Relaxed crystal structures

BaPS4 (P-1), relaxed in r2SCAN+rVV10:
{"group": "P-1", "cell": {"a": 7.719, "b": 6.567, "c": 7.462, "alpha": 108.69, "beta": 99.12, "gamma": 91.05}, "sites": [["Ba", "2i", 0.2836, 0.7504, 0.0879], ["P", "2i", 0.7609, 0.8588, 0.2054], ["S", "2i", 0.0165, 0.9933, 0.3634], ["S", "2i", 0.828, 0.7588, 0.9394], ["S", "2i", 0.6054, 0.1044, 0.2576], ["S", "2i", 0.6721, 0.6204, 0.2873]]}

KBaP7 (P21/m), relaxed in r2SCAN+rVV10:
{"group": "P2_1/m", "cell": {"a": 6.235, "b": 6.909, "c": 11.912, "beta": 97.39}, "sites": [["Ba", "2e", 0.9292, 0.75, 0.1397], ["K", "2e", 0.3194, 0.25, 0.4564], ["P", "2e", 0.8457, 0.25, 0.0989], ["P", "4f", 0.6562, 0.0047, 0.3108], ["P", "2e", 0.5012, 0.25, 0.058], ["P", "4f", 0.3755, 0.0811, 0.1965], ["P", "2e", 0.8614, 0.25, 0.2845]]}

KBaP7 (P21/m), relaxed in r2SCAN+rVV10:
{"group": "P2_1/m", "cell": {"a": 6.517, "b": 7.244, "c": 11.393, "beta": 96.27}, "sites": [["K", "2e", 0.9062, 0.75, 0.132], ["Ba", "2e", 0.2983, 0.25, 0.4522], ["P", "2e", 0.8453, 0.25, 0.107], ["P", "4f", 0.6403, 0.0159, 0.3217], ["P", "2e", 0.5205, 0.25, 0.0587], ["P", "4f", 0.3816, 0.0853, 0.1974], ["P", "2e", 0.8419, 0.25, 0.2972]]}

NaBaP7 (P21/m), relaxed in r2SCAN+rVV10:
{"group": "P2_1/m", "cell": {"a": 6.188, "b": 6.899, "c": 10.95, "beta": 101.64}, "sites": [["Ba", "2e", 0.9524, 0.75, 0.1572], ["Na", "2e", 0.3712, 0.25, 0.4594], ["P", "2e", 0.8656, 0.25, 0.1104], ["P", "4f", 0.6947, 0.006, 0.3409], ["P", "2e", 0.5134, 0.25, 0.06], ["P", "4f", 0.4013, 0.0799, 0.2099], ["P", "2e", 0.9029, 0.25, 0.3152]]}

BaAgP7 (P21/m), relaxed in r2SCAN+rVV10:
{"group": "P2_1/m", "cell": {"a": 6.242, "b": 6.839, "c": 10.817, "beta": 103.39}, "sites": [["Ba", "2e", 0.9712, 0.75, 0.1596], ["Ag", "2d", 0.5, 0, 0.5], ["P", "2e", 0.8642, 0.25, 0.1146], ["P", "4f", 0.702, -0.0015, 0.3361], ["P", "2e", 0.5104, 0.25, 0.0534], ["P", "4f", 0.4004, 0.0846, 0.2059], ["P", "2e", 0.9112, 0.25, 0.3227]]}
